Relaxed structures from a DFT study of gaseous InMe2(NiPr2); name: (diisopropylamido)dimethylindium

They can include metastable forms and fragments. An ion may have rearranged or come apart. Learned potentials proposed many of the starting structures.

The neutral form of InMe2(NiPr2) (8 C, 20 H, 1 In and 1 N atoms, singlet), relaxed in ωB97X-D3(BJ):
30
pbc="F F F"
In -0.584 0.961 1.463
C -0.211 3.07 1.434
H 0.747 3.305 0.947
H -0.2 3.485 2.453
H -1.009 3.579 0.869
C -1.582 -0.162 2.994
H -1.888 0.477 3.835
H -2.479 -0.652 2.585
H -0.919 -0.952 3.381
C -0.089 1.408 -1.963
C 0.709 0.308 -1.254
C 2.115 0.798 -0.884
N -0.008 -0.206 -0.09
C -0.291 -1.64 -0.066
C -1.255 -2.07 -1.181
C 0.98 -2.501 -0.068
H -1.079 1.03 -2.262
H 0.433 1.776 -2.861
H -0.242 2.269 -1.291
H 0.833 -0.516 -1.978
H 2.694 -0.011 -0.414
H 2.669 1.157 -1.768
H 2.052 1.631 -0.165
H -0.805 -1.837 0.89
H -2.187 -1.486 -1.127
H -0.815 -1.915 -2.179
H -1.51 -3.14 -1.095
H 0.732 -3.571 0.028
H 1.636 -2.22 0.77
H 1.551 -2.377 -1.003

The cation of InMe2(NiPr2) (8 C, 20 H, 1 In and 1 N atoms, charge +1, doublet), relaxed in ωB97X-D3(BJ):
30
pbc="F F F"
In 1.613 0.813 0.073
C 2.99 -0.774 0.203
H 2.624 -1.528 0.916
H 3.977 -0.418 0.528
H 3.097 -1.25 -0.783
C 1.163 2.868 -0.009
H 2.056 3.461 -0.25
H 0.391 3.051 -0.771
H 0.776 3.199 0.966
C -2.236 1.025 0.96
C -1.28 -0.172 1.122
C -0.452 -0.081 2.402
N -0.387 -0.195 -0.018
C -0.813 -0.883 -1.22
C -0.156 -0.226 -2.431
C -0.431 -2.369 -1.084
H -2.824 0.95 0.035
H -2.934 1.044 1.81
H -1.677 1.973 0.948
H -1.878 -1.1 1.121
H 0.254 -0.921 2.487
H -1.103 -0.097 3.289
H 0.106 0.873 2.444
H -1.913 -0.811 -1.297
H -0.488 -0.706 -3.363
H -0.405 0.844 -2.496
H 0.944 -0.344 -2.396
H -0.908 -2.831 -0.208
H -0.765 -2.909 -1.982
H 0.66 -2.485 -0.994

The anion of InMe2(NiPr2) (8 C, 20 H, 1 In and 1 N atoms, charge -1, doublet), relaxed in ωB97X-D3(BJ):
30
pbc="F F F"
In -1.235 1.088 1.151
C -0.12 2.985 1.472
H 0.863 2.773 1.933
H -0.686 3.639 2.158
H 0.05 3.542 0.536
C -1.371 -0.077 3.039
H -1.685 0.579 3.87
H -2.092 -0.91 2.975
H -0.377 -0.496 3.282
C -0.115 1.228 -2.141
C 0.701 0.277 -1.248
C 2.015 0.951 -0.821
N -0.039 -0.19 -0.09
C -0.392 -1.596 -0.089
C -1.291 -2.031 -1.264
C 0.837 -2.521 0.02
H -1.041 0.738 -2.479
H 0.459 1.554 -3.028
H -0.408 2.125 -1.572
H 0.983 -0.585 -1.886
H 2.633 0.242 -0.247
H 2.6 1.311 -1.689
H 1.799 1.811 -0.167
H -0.982 -1.763 0.83
H -2.196 -1.404 -1.29
H -0.771 -1.919 -2.232
H -1.598 -3.089 -1.173
H 0.541 -3.584 0.103
H 1.426 -2.249 0.91
H 1.493 -2.427 -0.862
